Relaxed surfaces of PdTe3K2Ag2 (P4/nmm)

Miller indices refer to the conventional cell with roughly a = 4.5 Å, c = 22.9 Å. A slab's termination, or an adsorbate's site, needn't be the most stable one. Unless it was free, the lattice is the bulk crystal's, which may come from another functional.

A (001) slab (4 Ag, 4 K, 2 Pd and 6 Te atoms), relaxed in r2SCAN with the first 8 atoms held:
16
Lattice="4.641 0 0 0 4.641 0 0 0 34.2852" pbc="T T F"
Te 1.16 1.16 12.25
K 3.481 3.481 13.779
Te 1.16 1.16 15.811
Pd 3.481 1.16 17.143
Pd 1.16 3.481 17.143
Te 3.481 3.481 18.474
K 1.16 1.16 20.507
Te 3.481 3.481 22.035
K 1.16 1.16 7.822
Te 3.481 3.481 8.763
Ag 3.481 1.16 10.564
Ag 1.16 3.481 10.564
Ag 3.481 1.16 23.721
Ag 1.16 3.481 23.721
Te 1.16 1.16 25.522
K 3.481 3.481 26.463

A (001) slab with O added as an adsorbate (8 Ag, 8 K, 1 O, 4 Pd and 12 Te atoms), relaxed in r2SCAN with the first 24 atoms held:
33
Lattice="4.641 4.641 0 -4.641 4.641 0 0 0 34.2852" pbc="T T F"
K 1.16 1.16 6.572
K 1.16 5.801 6.572
Te -1.16 3.481 7.513
Te 3.481 3.481 7.513
Ag -1.16 1.16 9.314
Ag -3.481 3.481 9.314
Ag 1.16 3.481 9.314
Ag -1.16 5.801 9.314
Te 1.16 1.16 11
Te 1.16 5.801 11
K -1.16 3.481 12.529
K 3.481 3.481 12.529
Te 1.16 1.16 14.561
Te 1.16 5.801 14.561
Pd -1.16 1.16 15.893
Pd -3.481 3.481 15.893
Pd 1.16 3.481 15.893
Pd -1.16 5.801 15.893
Te -1.16 3.481 17.224
Te 3.481 3.481 17.224
K 1.16 1.16 19.257
K 1.16 5.801 19.257
Te -1.16 3.481 20.785
Te 3.481 3.481 20.785
Ag -0.543 5.801 22.289
Ag -0.908 1.16 22.489
Ag -3.44 3.451 22.52
Ag 1.201 3.51 22.52
Te -3.154 5.801 24.077
Te 1.408 5.801 24.334
K -0.815 3.316 25.483
K -0.815 8.286 25.483
O 0.627 1.16 25.827

A (001) slab with O added as an adsorbate (8 Ag, 8 K, 1 O, 4 Pd and 12 Te atoms), relaxed in r2SCAN with the first 24 atoms held:
33
Lattice="4.641 4.641 0 -4.641 4.641 0 0 0 34.2852" pbc="T T F"
K 1.16 1.16 6.572
K 1.16 5.801 6.572
Te -1.16 3.481 7.513
Te 3.481 3.481 7.513
Ag -1.16 1.16 9.314
Ag -3.481 3.481 9.314
Ag 1.16 3.481 9.314
Ag -1.16 5.801 9.314
Te 1.16 1.16 11
Te 1.16 5.801 11
K -1.16 3.481 12.529
K 3.481 3.481 12.529
Te 1.16 1.16 14.561
Te 1.16 5.801 14.561
Pd -1.16 1.16 15.893
Pd -3.481 3.481 15.893
Pd 1.16 3.481 15.893
Pd -1.16 5.801 15.893
Te -1.16 3.481 17.224
Te 3.481 3.481 17.224
K 1.16 1.16 19.257
K 1.16 5.801 19.257
Te -1.16 3.481 20.785
Te 3.481 3.481 20.785
Ag 1.182 3.771 22.484
Ag -0.87 5.823 22.484
Ag 3.294 5.82 22.493
Ag 1.179 7.935 22.493
Te 1.196 1.196 23.839
Te 1.189 5.83 24.52
K -1.143 3.498 25.453
K 3.703 3.703 25.501
O 0.945 0.945 25.75

A (001) slab with O added as an adsorbate (8 Ag, 8 K, 1 O, 4 Pd and 12 Te atoms), relaxed in r2SCAN with the first 24 atoms held:
33
Lattice="4.641 4.641 0 -4.641 4.641 0 0 0 34.2852" pbc="T T F"
K 1.16 1.16 6.572
K 1.16 5.801 6.572
Te -1.16 3.481 7.513
Te 3.481 3.481 7.513
Ag -1.16 1.16 9.314
Ag -3.481 3.481 9.314
Ag 1.16 3.481 9.314
Ag -1.16 5.801 9.314
Te 1.16 1.16 11
Te 1.16 5.801 11
K -1.16 3.481 12.529
K 3.481 3.481 12.529
Te 1.16 1.16 14.561
Te 1.16 5.801 14.561
Pd -1.16 1.16 15.893
Pd -3.481 3.481 15.893
Pd 1.16 3.481 15.893
Pd -1.16 5.801 15.893
Te -1.16 3.481 17.224
Te 3.481 3.481 17.224
K 1.16 1.16 19.257
K 1.16 5.801 19.257
Te -1.16 3.481 20.785
Te 3.481 3.481 20.785
Ag 1.16 3.723 22.495
Ag -0.918 5.801 22.495
Ag 3.238 5.801 22.495
Ag 1.16 7.879 22.495
Te 1.16 1.16 23.819
Te 1.16 5.801 24.529
K -1.16 3.481 25.469
K 3.481 3.481 25.469
O 1.16 1.16 25.757

A (001) slab (8 Ag, 8 K, 4 Pd and 12 Te atoms), relaxed in r2SCAN with the first 24 atoms held:
32
Lattice="4.641 4.641 0 -4.641 4.641 0 0 0 34.2852" pbc="T T F"
K 1.16 1.16 6.572
K 1.16 5.801 6.572
Te -1.16 3.481 7.513
Te 3.481 3.481 7.513
Ag -1.16 1.16 9.314
Ag -3.481 3.481 9.314
Ag 1.16 3.481 9.314
Ag -1.16 5.801 9.314
Te 1.16 1.16 11
Te 1.16 5.801 11
K -1.16 3.481 12.529
K 3.481 3.481 12.529
Te 1.16 1.16 14.561
Te 1.16 5.801 14.561
Pd -1.16 1.16 15.893
Pd -3.481 3.481 15.893
Pd 1.16 3.481 15.893
Pd -1.16 5.801 15.893
Te -1.16 3.481 17.224
Te 3.481 3.481 17.224
K 1.16 1.16 19.257
K 1.16 5.801 19.257
Te -1.16 3.481 20.785
Te 3.481 3.481 20.785
Ag -1.156 1.16 22.469
Ag -3.479 3.479 22.469
Ag 1.162 3.483 22.469
Ag -1.15 5.801 22.47
Te -3.479 5.801 24.273
Te 1.161 5.801 24.277
K -1.158 3.48 25.219
K -1.158 8.123 25.219
